Relaxed structures from a DFT study of the aqueous cleavage of the Ti-O bond of Ti(OH)3-OTi(OH)3 (a cluster model of TiO2) by HO2⁻ (keeping its O-O bond); 3 further explicit waters

They can include metastable forms and fragments. Learned potentials proposed many of the starting structures.

The reactants' complex (13 H, 12 O and 2 Ti atoms, charge -1, singlet), relaxed in B3LYP-D4 in a continuum of water:
27
pbc="F F F"
O -1.102 1.118 1.713
Ti -0.321 2.263 0.494
O 1.412 2.492 1.002
O -1.152 3.907 0.473
O -0.427 1.465 -1.091
Ti -0.198 -0.215 -1.906
O 1.367 -0.804 -1.586
O -1.422 -1.409 -1.138
O -0.527 -0.066 -3.733
O 1.387 -3.057 -0.109
O 0.151 -2.898 0.62
O 0.807 -0.871 2.211
O -3.14 -0.361 0.683
O 2.746 0.186 0.485
H -1.899 0.608 1.406
H 2.031 1.736 0.833
H -1.938 4.104 -0.06
H 1.396 -2.255 -0.708
H -0.99 -2.053 -0.53
H 0.131 -0.296 -4.406
H 0.37 -2.165 1.276
H 0.11 -0.184 2.088
H 1.579 -0.519 1.714
H -2.584 -0.736 -0.05
H -3.799 0.195 0.242
H 3.693 -0.006 0.416
H 2.319 -0.179 -0.339

The products' complex (13 H, 12 O and 2 Ti atoms, charge -1, singlet), relaxed in B3LYP-D4 in a continuum of water:
27
pbc="F F F"
O 1.06 0.645 -2.08
Ti 0.278 2.011 -1.151
O -1.427 1.421 -0.854
O 0.294 3.555 -2.146
O 1.125 2.251 0.422
Ti -0.706 -2.187 0.094
O -1.854 -1.654 1.44
O 0.949 -1.755 0.834
O -0.976 -4.008 0.012
O -0.259 -1.608 -1.695
O -1.625 -1.227 -1.293
O -2.077 1.099 1.802
O 0.622 0.519 2.4
O 3.037 -0.625 -0.602
H 0.574 -0.234 -1.991
H -1.576 0.444 -1.027
H 0.633 4.4 -1.809
H -2.099 -0.717 1.604
H 1.705 -1.422 0.293
H -0.312 -4.606 -0.367
H -1.924 1.374 0.866
H -2.786 1.663 2.144
H 1.009 1.629 1.2
H 0.728 -0.332 1.909
H -0.342 0.695 2.38
H 3.492 -1.243 -1.194
H 2.457 -0.09 -1.192

An intermediate (13 H, 12 O and 2 Ti atoms, charge -1, singlet), relaxed in B3LYP-D4 in a continuum of water:
27
pbc="F F F"
O 1.545 1.225 -2.603
Ti 0.556 -0.034 -1.738
O 0.527 -1.608 -2.639
O -1.171 0.563 -1.497
O 1.216 -0.276 -0.064
Ti 0.873 -0.768 1.665
O -2.456 -1.553 -0.118
O -0.046 0.775 2.321
O 2.456 -0.784 2.621
O 0.476 -2.63 1.562
O -0.668 -1.825 2.017
O 1.331 3.502 -1.108
O -0.507 -3.448 -0.922
O -0.772 2.507 0.391
H 1.544 2.119 -2.169
H 0.2 -2.38 -2.096
H -1.219 1.327 -0.868
H -1.884 -1.609 0.682
H -0.841 0.669 2.864
H 2.619 -1.335 3.403
H 0.574 3.212 -0.543
H 1.013 4.295 -1.566
H -2.087 -0.791 -0.617
H -1.336 -2.933 -0.809
H -0.033 -3.25 -0.079
H -0.497 1.904 1.138
H -1.412 3.127 0.772

An intermediate (13 H, 12 O and 2 Ti atoms, charge -1, singlet), relaxed in B3LYP-D4 in a continuum of water:
27
pbc="F F F"
O -3.751 0.916 0.715
Ti -2.023 0.973 0.074
O -1.816 -0.146 -1.379
O -1.653 2.672 -0.51
O -0.867 0.469 1.308
Ti 0.621 -0.718 1.546
O 1.127 -0.818 3.131
O -0.28 -2.375 1.252
O 2.039 -1.033 0.232
O 1.721 1.371 1.308
O 3.121 1.163 1.038
O 0.91 0.075 -2.045
O -1.798 -2.808 -0.884
O 1.06 2.525 -0.978
H -3.999 0.517 1.563
H -1.856 -1.134 -1.258
H -0.702 2.838 -0.713
H 1.422 1.872 0.488
H -0.366 -3.001 1.985
H 2.424 -1.92 0.164
H 3.06 0.252 0.626
H 1.348 -0.4 -1.298
H -0.054 -0.042 -1.878
H -1.273 -3.303 -1.531
H -1.211 -2.721 -0.08
H 1.065 1.673 -1.501
H 1.729 3.102 -1.376

An intermediate (13 H, 12 O and 2 Ti atoms, charge -1, singlet), relaxed in B3LYP-D4 in a continuum of water:
27
pbc="F F F"
O 1.892 1.722 -3.098
Ti 0.857 1.433 -1.579
O -0.544 0.525 -1.918
O 0.404 3.06 -0.809
O 1.831 0.471 -0.258
Ti 1.723 -0.321 1.315
O -2.971 -2.377 -0.631
O 1.262 1.078 2.47
O 3.302 -1.026 1.944
O 0.897 -2.185 0.729
O 0.126 -1.33 1.631
O -2.008 0.041 0.356
O -0.335 -2.135 -1.484
O -1.002 2.435 1.538
H 1.686 1.332 -3.961
H -0.378 -1.169 -1.727
H -0.175 2.989 -0.013
H -3.644 -2.252 -1.318
H 1.175 0.924 3.424
H 4.178 -0.71 1.669
H -1.556 0.268 -0.496
H -1.318 -0.466 0.837
H -2.816 -1.477 -0.257
H -1.271 -2.364 -1.275
H 0.384 -2.151 -0.184
H -0.2 2.014 1.926
H -1.497 1.672 1.168

An intermediate (13 H, 12 O and 2 Ti atoms, charge -1, singlet), relaxed in B3LYP-D4 in a continuum of water:
27
pbc="F F F"
O -0.947 -2.035 0.986
Ti 0.18 -1.18 2.245
O 1.979 -1.486 1.802
O -0.142 -1.68 3.793
O -0.246 0.706 2.065
Ti -0.747 1.778 0.289
O -0.709 2.005 -1.88
O 1.136 1.868 0.052
O -1.919 0.4 -0.11
O -1.577 3.45 0.163
O -1.415 3.009 1.536
O 0.256 -2.069 -1.535
O 2.369 -0.499 -0.732
O -0.796 -0.269 -3.241
H -1.608 -2.697 1.237
H 2.636 -1.832 2.424
H -0.24 -2.122 -0.686
H 0.033 2.524 -2.226
H 1.621 1.864 0.892
H -1.741 -0.507 0.222
H -0.573 1.156 2.859
H 1.056 -1.535 -1.3
H -0.725 1.146 -2.4
H 1.929 0.37 -0.577
H 2.388 -0.896 0.171
H -0.477 -0.98 -2.618
H -1.72 -0.49 -3.431

An intermediate (13 H, 12 O and 2 Ti atoms, charge -1, singlet), relaxed in B3LYP-D4 in a continuum of water:
27
pbc="F F F"
O -0.898 0.406 3.25
Ti -0.025 -0.494 2.16
O 1.814 -0.083 2.308
O -0.328 -2.345 2.404
O -0.592 -0.084 0.369
Ti -0.769 -1.179 -1.462
O -0.288 -2.274 -2.943
O 1.27 -0.603 -1.493
O -1.809 -0.079 -2.177
O -0.746 -3.294 -0.057
O -1.859 -2.47 -0.525
O 2.374 1.251 -0.048
O 0.588 3.348 -0.134
O -1.847 2.169 -0.678
H -0.631 -2.997 0.892
H 2.136 0.45 3.051
H -0.957 -2.673 3.065
H 0.358 -2.98 -2.789
H 1.693 0.146 -0.955
H -1.049 0.776 0.235
H 1.775 -0.716 -2.312
H 2.243 0.835 0.839
H 1.755 2.022 -0.066
H 0.794 3.993 -0.827
H -0.296 2.987 -0.373
H -2.731 2.432 -0.381
H -1.975 1.454 -1.355
